Relaxed structures: amorphous Ge30Sn11Se30Te29

A learned potential made each cell by melting and quenching, and DFT then relaxed it at 0 K.

A cell of the glass, with its volume free (30 Ge, 30 Se, 11 Sn and 29 Te atoms), relaxed in r2SCAN+rVV10:
100
Lattice="14.4501 0 0 0 14.4501 0 0 0 14.4501" pbc="T T T"
Ge 12.598 8.776 0.495
Te 4.105 6.887 0.674
Te 7.646 5.04 0.799
Ge 13.235 2.056 0.86
Se 11.203 6.804 1.045
Te 11.458 13.999 1.298
Ge 2.723 3.741 1.406
Se 7.637 12.642 1.355
Te 0.687 8.06 1.456
Ge 6.562 10.483 1.499
Te 1.356 1.276 1.758
Sn 10.099 11.562 2.062
Ge 13.665 5.757 2.308
Se 8.431 9.1 2.285
Ge 5.677 5.729 2.407
Ge 13.788 12.834 2.409
Te 4.29 10.215 2.644
Sn 2.851 12.757 2.637
Se 4.779 0.255 2.873
Te 12.551 10.321 2.925
Se 4.84 3.56 2.991
Te 12.195 3.209 3.142
Se 8.363 1.525 3.186
Se 1.405 4.772 3.301
Sn 7.201 13.518 4.043
Sn 10.96 0.572 4.068
Ge 0.45 2.511 4.139
Te 9.315 5.338 4.256
Te 5.841 7.213 4.494
Se 9.828 12.555 4.601
Te 12.856 6.986 4.82
Te 13.573 13.945 4.94
Ge 8.479 2.979 5.081
Ge 4.187 0.525 5.188
Sn 4.154 4.638 5.475
Se 6.326 10.62 5.533
Te 1.507 9.857 5.569
Se 2.987 12.923 5.566
Se 2.69 2.194 5.787
Ge 11.647 4.678 5.768
Sn 1.132 6.386 5.807
Sn 12.293 11.473 6.06
Te 9.727 8.977 6.319
Ge 7.734 6.114 6.373
Se 6.633 3.607 6.478
Te 10.135 1.754 6.623
Ge 4.981 12.189 6.744
Se 14.405 4.146 6.819
Ge 3.78 8.93 6.915
Te 6.108 0.079 6.991
Ge 7.608 9.952 7.497
Te 0.373 11.208 7.722
Se 10.819 13.006 7.796
Te 10.126 5.185 8.212
Ge 10.615 7.702 8.449
Se 13.037 7.717 8.381
Se 3.937 10.989 8.517
Te 2.048 7.57 8.572
Se 6.53 8.258 8.746
Te 0.898 0.724 8.805
Sn 1.472 3.467 8.759
Se 3.945 4.115 8.795
Se 7.727 11.676 9.085
Ge 0.171 9.274 9.675
Ge 11.662 13.451 9.907
Se 12.088 2.899 10.066
Ge 5.91 10.282 10.15
Ge 13.245 0.858 10.308
Te 7.819 3.49 10.366
Ge 3.198 5.809 10.525
Te 4.906 0.384 10.675
Se 12.767 11.512 10.805
Se 0.955 4.746 10.9
Te 10.117 8.5 10.921
Sn 12.372 6.439 11.016
Se 2.048 12.684 11.076
Sn 10.029 2.26 11.542
Te 9.759 13.944 11.65
Se 6.586 6.886 11.786
Ge 6.137 2.293 11.977
Ge 14.311 12.674 12.186
Te 3.112 8.861 12.269
Ge 2.919 0.205 12.57
Se 13.751 0.468 12.649
Se 13.55 8.267 12.602
Sn 6.547 13.041 12.613
Se 4.372 3.77 12.708
Ge 8.847 6.624 12.757
Ge 2.592 11.222 13.005
Ge 1.197 7.095 13.413
Ge 5.712 5.586 13.547
Ge 11.772 5.309 13.592
Se 6.477 9.703 13.737
Te 10.531 10.547 13.743
Te 7.005 1.067 14.066
Se 0.464 11.453 14.131
Se 4.052 12.829 14.106
Te 10.453 3.067 14.183
Te 14.229 4.33 14.229
Ge 8.651 8.733 14.255

A cell of the glass, with its volume free (30 Ge, 30 Se, 11 Sn and 29 Te atoms), relaxed in r2SCAN+rVV10:
100
Lattice="14.586 0 0 0 14.586 0 0 0 14.586" pbc="T T T"
Te 2.338 3.455 0.243
Ge 7.002 2.512 0.282
Te 11.527 14.401 0.283
Te 1.166 14.161 0.519
Se 5.953 4.645 0.64
Te 4.169 11.8 0.597
Te 14.043 11.034 0.691
Ge 12.046 9.422 1.001
Sn 2.646 9.212 1.106
Ge 0.684 5.232 1.352
Ge 0.808 1.862 1.672
Te 8.891 6.929 1.779
Te 5.248 0.898 1.978
Te 9.282 2.605 2.075
Te 13.371 3.493 2.063
Te 10.082 10.595 2.21
Ge 6.234 10.82 2.233
Te 12.573 7.29 2.495
Te 5.129 8.32 2.461
Sn 4.292 3.679 2.618
Ge 8.598 4.831 3.274
Te 2.062 6.273 3.326
Sn 14.548 12.256 3.356
Se 8.164 13.642 3.367
Se 1.87 10.237 3.534
Se 12.381 0.241 3.819
Ge 10.228 8.005 3.918
Ge 7.363 1.551 3.999
Te 1.849 1.893 4.031
Ge 3.675 14.205 3.984
Sn 0.064 8.379 4.264
Se 4.979 11.575 4.366
Ge 11.241 2.515 4.49
Se 6.661 4.438 4.613
Se 12.97 10.478 4.772
Se 10.276 5.401 4.921
Ge 0.508 4.152 5.146
Ge 6.661 13.002 5.153
Ge 9.939 13.709 5.248
Se 7.697 8.764 5.452
Te 5.29 0.45 6.036
Ge 13.371 0.493 5.973
Se 9.386 1.481 6.01
Se 4.156 7.154 6.071
Te 13.594 6.644 6.386
Se 13.19 2.805 6.474
Te 0.979 13.83 6.451
Te 2.689 3.545 6.838
Sn 8.489 4.341 6.815
Sn 9.6 10.112 6.82
Se 8.171 12.482 6.928
Ge 6.115 8.125 7.024
Se 1.371 9.788 6.971
Sn 13.675 11.592 7.257
Ge 3.173 8.457 7.809
Te 11.697 13.943 7.757
Ge 0.014 8.19 8.221
Se 6.765 6.257 8.4
Se 10.483 6.24 8.464
Se 5.08 9.662 8.532
Ge 1.147 1.999 8.642
Ge 3.72 4.969 8.93
Se 5.572 3.158 9.205
Se 2.941 0.249 9.338
Se 12.779 9.18 9.313
Se 11.07 2.459 9.393
Se 1.867 7.191 9.385
Te 8.556 9.757 9.547
Ge 8.62 7.229 9.609
Te 7.886 0.11 9.712
Ge 8.497 2.761 9.705
Se 0.469 12.281 9.917
Ge 13.12 13.714 10.019
Ge 11.246 4.669 10.107
Ge 4.057 2.008 10.542
Te 2.102 3.689 10.829
Te 13.596 5.459 10.765
Te 11.264 12.163 11.056
Se 5.534 12.122 11.219
Te 14.065 1.072 11.457
Ge 1.708 13.923 11.464
Sn 13.609 10.377 11.605
Se 8.275 6.605 11.883
Ge 6.617 14.126 11.9
Ge 9.869 4.858 12.133
Sn 10.293 0.589 12.185
Se 8.535 2.903 12.312
Se 4.363 8.769 12.413
Te 1.91 9.781 12.43
Te 4.841 1.215 12.872
Ge 12.856 6.392 13.107
Te 11.328 8.594 13.137
Ge 5.484 10.736 13.163
Ge 13.632 13.374 13.56
Se 8.21 14.025 13.702
Se 7.593 10.045 13.892
Se 11.348 4.719 13.986
Sn 9.958 11.889 14.016
Te 0.571 7.224 14.174
Sn 6.413 7.508 14.57

A cell of the glass, with its volume free (30 Ge, 30 Se, 11 Sn and 29 Te atoms), relaxed in r2SCAN+rVV10:
100
Lattice="14.4591 0 0 0 14.4591 0 0 0 14.4591" pbc="T T T"
Se 8.163 2.687 0.235
Te 7.838 6.696 0.516
Sn 13.787 3.156 0.691
Sn 10.954 12.536 0.69
Ge 5.737 0.476 0.969
Te 0.696 5.711 1.024
Se 4.477 4.002 1.32
Te 3.792 10.503 1.466
Sn 10.367 7.435 1.695
Ge 7.24 10.018 1.708
Se 9.744 10.022 1.842
Te 11.087 4.35 1.941
Ge 9.709 1.976 2.078
Te 7.318 12.86 2.111
Ge 2.9 7.967 2.192
Sn 1.293 0.172 2.345
Ge 0.87 11.059 2.654
Se 4.018 0.416 2.873
Ge 6.103 4.977 2.933
Ge 3.452 2.79 3.066
Se 1.116 2.663 3.36
Se 12.817 10.541 3.4
Te 11.741 0.045 3.531
Se 4.88 7.158 3.562
Te 12.615 6.771 3.719
Se 8.036 1.69 3.898
Se 1.737 9.209 4.177
Sn 7.26 8.34 4.306
Ge 13.841 8.878 4.74
Te 1.271 12.954 4.701
Ge 6.772 12.608 4.752
Ge 9.609 0.278 4.985
Te 4.867 3.626 5.079
Se 1.493 5.913 5.074
Se 5.627 10.427 5.075
Se 9.29 5.051 5.165
Te 12.755 3.323 5.541
Sn 12.921 12.509 5.469
Se 8.966 12.509 5.671
Ge 3.791 6.122 5.994
Ge 11.389 6.05 6.151
Te 10.288 8.842 6.213
Te 5.235 14.147 6.226
Ge 0.544 4.242 6.424
Se 1.92 2.351 6.849
Se 6.657 7.433 7.055
Ge 8.882 3.857 7.169
Te 14.281 9.611 7.255
Te 9.739 1.304 7.43
Ge 5.6 9.564 7.404
Te 14.108 14.341 7.819
Se 6.679 3.611 7.939
Se 3.373 9.406 7.993
Ge 11.836 9.661 8.125
Sn 12.424 2.274 8.328
Se 14.076 5.445 8.313
Ge 5.673 13.267 8.624
Ge 3.6 2.669 8.671
Se 3.581 5.312 8.697
Sn 8.779 8.031 8.714
Se 10.888 11.763 8.656
Te 6.966 11.047 9.021
Te 10.028 5.294 9.07
Ge 12.782 12.927 9.54
Ge 1.454 5.216 9.722
Te 3.327 13.89 9.661
Se 7.036 0.032 10.192
Ge 7.465 4.39 10.199
Te 12.083 8.077 10.264
Te 1.44 2.682 10.466
Sn 3.744 8.141 10.486
Te 0.297 11.498 10.502
Se 11.423 0.066 10.681
Te 6.751 7.228 11.015
Te 9.38 2.483 11.121
Ge 5.026 0.327 11.473
Se 0.97 6.748 11.484
Se 3.206 10.491 11.704
Te 5.274 2.922 12.008
Ge 12.976 1.082 12.264
Te 12.877 3.754 12.325
Ge 10.669 8.735 12.413
Sn 1.094 14.303 12.414
Ge 2.763 3.38 12.643
Se 11.433 11.056 12.721
Ge 8.135 8.315 12.911
Ge 13.86 11.018 12.909
Ge 9.301 1.086 13.293
Ge 2.146 5.728 13.363
Sn 10.081 4.633 13.485
Te 6.648 10.303 13.537
Te 8.46 13.096 13.515
Te 4.421 13.389 13.599
Se 3.975 7.276 13.709
Ge 2.796 9.44 13.75
Se 11.819 7.276 13.931
Te 0.24 8.871 14.125
Se 1.852 1.842 14.213
Se 11.562 0.856 14.268
Se 14.399 12.812 14.383

A cell of the glass, with its volume free (30 Ge, 30 Se, 11 Sn and 29 Te atoms), relaxed in r2SCAN+rVV10:
100
Lattice="14.4889 0 0 0 14.4889 0 0 0 14.4889" pbc="T T T"
Te 0.412 11.503 0.019
Ge 3.11 6.169 0.108
Ge 4.301 0.627 0.406
Se 13.128 3.968 0.512
Se 0.015 7.558 0.746
Te 6.486 13.801 0.931
Te 13.349 14.487 1.215
Ge 3.718 10.465 1.269
Ge 11.594 7.488 1.405
Se 5.654 8.922 1.735
Ge 1.647 2.649 1.797
Se 9.085 7.915 2.138
Se 9.791 0.167 2.241
Sn 8.035 2.177 2.3
Te 2.38 5.165 2.402
Se 8.663 11.259 2.514
Se 3.362 1.068 2.58
Se 12.336 9.467 2.925
Sn 13.348 5.145 3.054
Se 2.191 9.65 3.078
Ge 6.57 10.35 3.348
Ge 12.018 0.907 3.378
Te 10.418 3.904 3.402
Se 6.802 5.263 3.608
Ge 8.982 6.104 3.703
Ge 10.041 9.557 3.771
Se 5.116 12.171 3.792
Te 0.151 2.628 3.916
Ge 4.869 2.936 4.024
Sn 4.859 7.144 4.274
Sn 9.151 13.274 4.466
Te 12.071 12.828 4.558
Te 1.371 12.989 4.674
Ge 3.155 11.042 4.847
Te 6.863 1.386 4.882
Ge 14.083 9.679 4.856
Se 6.835 8.924 5.213
Te 0.76 7.238 5.278
Se 10.408 6.883 5.48
Te 3.117 2.72 6.171
Ge 10.284 4.303 6.279
Se 12.787 4.045 6.389
Ge 2.189 0.207 6.473
Ge 3.748 9.095 6.528
Sn 9.491 9.279 6.596
Te 10.568 1.351 6.661
Te 4.525 5.721 6.999
Te 12.516 9.826 7.137
Ge 14.044 5.933 7.179
Te 7.106 5.026 7.602
Sn 11.647 13.273 7.713
Sn 7.933 0.606 7.782
Se 0.33 0.919 7.849
Se 8.977 12.558 7.944
Te 5.616 10.278 8.077
Ge 4.884 1.978 8.194
Te 3.934 13.85 8.22
Se 1.973 9.221 8.41
Se 1.014 4.787 8.626
Te 12.642 7.512 8.694
Te 8.167 7.25 8.802
Sn 12.5 2.384 8.954
Te 10.4 4.364 9.661
Ge 3.874 9.566 9.789
Ge 1.705 0.535 10.017
Se 3.472 2.961 10.137
Te 14.474 12.749 10.114
Se 11.21 0.217 10.239
Sn 1.25 6.921 10.26
Sn 8.908 1.996 10.427
Te 10.048 9.642 10.442
Sn 7.897 11.606 10.422
Se 4.398 7.299 10.581
Se 6.911 3.993 11.239
Te 6.025 14.449 11.239
Ge 8.441 7.81 11.427
Se 14.092 9.3 11.584
Te 14.208 2.153 11.747
Ge 5.173 2.414 11.68
Se 12.993 6.18 11.822
Te 3.567 11.202 11.802
Ge 0.942 11.232 11.977
Ge 12.898 14.167 11.964
Ge 11.38 4.312 12.225
Se 9.189 12.495 12.679
Ge 4.967 7.958 12.8
Se 1.861 4.982 12.922
Te 6.988 9.537 12.893
Te 9.497 6.059 13.225
Ge 7.8 14.294 13.19
Te 9.482 1.874 13.346
Te 2.359 14.233 13.45
Ge 7.643 4.013 13.681
Ge 14.196 5.662 13.773
Ge 13.532 9.373 13.894
Se 4.747 2.805 14.029
Se 2.901 8.554 13.953
Se 5.442 6.021 14.106
Se 11.219 9.197 14.13
Ge 0.449 1.529 14.334

A cell of the glass, with its volume free (30 Ge, 30 Se, 11 Sn and 29 Te atoms), relaxed in r2SCAN+rVV10:
100
Lattice="14.5277 0 0 0 14.5277 0 0 0 14.5277" pbc="T T T"
Te 3.485 3.033 0.016
Ge 6.049 3.3 0.412
Te 13.84 5.394 0.395
Se 4.161 11.111 0.747
Ge 9.078 1.579 0.874
Te 8.806 13.357 0.868
Se 9.513 4.658 1.024
Te 6.15 5.856 1.087
Te 13.008 12.808 1.236
Se 2.279 7.525 1.465
Ge 2.321 12.529 1.481
Ge 12.55 0.839 1.604
Ge 5.927 13.965 1.943
Te 7.411 10.166 2.032
Se 6.751 1.916 2.261
Ge 3.373 9.456 2.308
Se 14.304 2.15 2.385
Sn 13.2 7.83 2.455
Te 3.223 0.091 2.754
Te 10.17 7.491 2.868
Se 10.763 1.059 3.229
Te 1.368 10.859 3.326
Te 5.61 8.598 3.42
Se 10.675 11.647 3.461
Ge 4.971 4.499 3.694
Ge 8.339 11.436 4.12
Sn 10.552 4.834 4.23
Te 13.599 5.254 4.336
Se 7.287 5.309 4.486
Ge 11.451 13.648 4.533
Te 6.974 13.613 4.7
Sn 3.999 12.411 4.831
Ge 13.785 2.057 4.855
Te 3.417 6.261 5.155
Ge 10.38 8.571 5.226
Te 13.924 13.664 5.228
Se 1.634 2.412 5.372
Te 12.855 9.414 5.413
Te 5.091 2.235 5.461
Se 8.559 9.934 6.033
Ge 7.159 3.649 6.171
Ge 13.065 6.904 6.301
Ge 1.365 4.63 6.373
Se 10.215 13.899 6.544
Se 9.157 2.54 6.646
Se 4.964 10.203 6.679
Te 10.488 6.459 6.847
Sn 5.715 7.07 6.819
Te 3.42 14.023 7.229
Ge 10.937 11.57 7.372
Ge 12.408 0.353 7.69
Se 12.837 3.731 7.998
Sn 5.914 12.593 8.073
Ge 4.65 2.54 8.187
Se 6.36 4.591 8.217
Te 0.097 7.239 8.34
Se 2.59 4.022 8.504
Te 1.166 10.753 8.456
Ge 3.592 9.974 8.591
Se 12.838 12.683 8.974
Te 3.719 7.368 9.117
Sn 0.607 2.232 9.229
Se 9.231 11.839 9.181
Sn 8.72 2.7 9.332
Ge 2.35 12.914 9.635
Se 6.902 0.57 9.663
Ge 13.47 5.251 9.654
Se 10.965 1.047 9.902
Te 7.821 7.569 9.917
Ge 10.849 13.226 10.183
Te 11.445 9.012 10.253
Se 4.428 11.484 10.26
Se 3.383 1.92 10.804
Ge 5.533 7.169 11.038
Ge 12.088 6.64 11.162
Se 14.526 3.911 11.278
Se 5.554 4.844 11.508
Se 10.429 5.024 11.789
Sn 9.113 9.121 11.809
Ge 3.126 4.312 11.861
Te 1.25 7.801 11.934
Ge 7.135 0.186 11.965
Se 0.661 11.893 12.238
Se 7.445 11.031 12.344
Se 11.029 12.632 12.454
Ge 3.23 0.966 12.931
Se 5.017 8.554 12.861
Ge 8.705 12.954 12.88
Te 7.805 2.513 13.017
Ge 13.519 7.275 13.078
Te 5.026 13.617 13.184
Te 0.65 0.991 13.332
Ge 8.264 5.922 13.637
Te 11.668 1.438 13.71
Sn 3.644 6.494 13.921
Sn 11.496 4.202 14.007
Sn 1.162 9.866 13.973
Se 9.469 8.025 14.078
Ge 0.602 13.109 14.239
Te 12.716 9.412 14.319

A cell of the glass, with its volume free (30 Ge, 30 Se, 11 Sn and 29 Te atoms), relaxed in r2SCAN+rVV10:
100
Lattice="14.5084 0 0 0 14.5084 0 0 0 14.5084" pbc="T T T"
Te 10.028 2.536 0.079
Ge 0.464 7.562 0.088
Te 5.938 8.199 0.921
Se 9.924 12.556 0.965
Ge 11.978 13.809 1.086
Se 9.379 6.335 1.35
Se 13.837 3.381 1.412
Te 14.018 12.238 1.519
Te 4.491 2.766 1.805
Ge 7.947 4.367 1.89
Se 6.59 11.998 2.044
Ge 11.658 2.735 2.097
Te 1.071 9.153 2.182
Se 12.874 6.831 2.644
Ge 12.768 9.479 2.648
Ge 7.215 9.717 2.671
Ge 8.568 12.996 2.882
Ge 9.795 9.497 3.024
Se 11.952 0.576 3.098
Ge 10.702 6.146 3.252
Te 7.985 0.978 3.406
Te 6.071 5.942 3.372
Te 1.865 4.799 3.536
Sn 5.013 0.349 3.725
Te 1.454 1.173 3.821
Se 10.667 3.884 4.035
Ge 3.561 6.896 3.952
Se 2.654 11.803 4.593
Se 5.91 9.583 4.726
Sn 0.182 7.414 4.759
Se 9.681 7.665 4.844
Te 9.588 11.572 4.838
Se 13.271 9.724 5.183
Ge 2.342 3.081 5.41
Ge 1.357 13.644 5.417
Te 4.966 2.873 5.623
Se 13.573 13.185 5.64
Sn 6.615 7.145 5.98
Se 6.068 13.278 6.062
Sn 13.027 3.315 6.243
Se 10.845 0.64 6.351
Se 3.891 6.528 6.409
Ge 7.199 10.982 6.406
Sn 8.202 1.163 6.487
Ge 3.978 12.303 6.524
Se 13.02 6.123 6.643
Se 8.313 3.949 6.683
Sn 2.297 8.717 6.833
Sn 11.49 8.629 6.91
Se 2.567 14.056 7.44
Te 1.254 3.26 7.787
Te 4.488 10.286 8.033
Ge 13.385 12.624 7.959
Se 11.285 11.58 8.087
Te 5.096 2.08 8.436
Ge 11.371 1.201 8.571
Se 11.715 3.535 8.592
Ge 7.144 3.735 8.701
Te 8.775 9.462 8.946
Te 1.018 11.42 8.869
Sn 14.162 5.531 9.013
Se 13.5 0.208 9.076
Te 6.321 6.162 9.293
Se 1.685 7.573 9.268
Se 7.9 13.723 9.455
Ge 9.011 6.833 9.743
Se 12.495 8.457 9.998
Ge 9.57 0.735 10.226
Ge 0.254 9.291 10.211
Ge 10.891 10.567 10.372
Ge 6.617 11.024 10.475
Ge 6.14 0.535 10.684
Te 4.263 12.997 10.772
Te 8.451 3.014 10.894
Te 4.872 8.914 11.386
Sn 0.978 14.153 11.564
Se 13.294 12.568 11.975
Te 13.39 1.86 12.075
Te 1.221 5.161 12.09
Ge 6.014 6.385 12.112
Se 10.036 13.99 12.177
Te 8.494 7.54 12.294
Se 4.093 2.993 12.356
Ge 12.817 7.606 12.564
Te 10.908 5.775 12.68
Te 1.197 9.626 12.805
Se 7.564 11.385 12.772
Ge 4.308 13.493 13.32
Ge 11.579 0.703 13.545
Sn 13.295 4.329 13.5
Te 6.724 0.16 13.581
Ge 5.774 10.063 13.584
Ge 13.632 11.04 13.697
Te 11.542 9.526 13.934
Ge 5.685 2.581 14.035
Se 7.143 4.467 14.044
Te 2.769 6.207 14.173
Sn 2.231 2.943 14.344
Te 2.082 14.4 14.32
Se 4.024 11.446 14.466
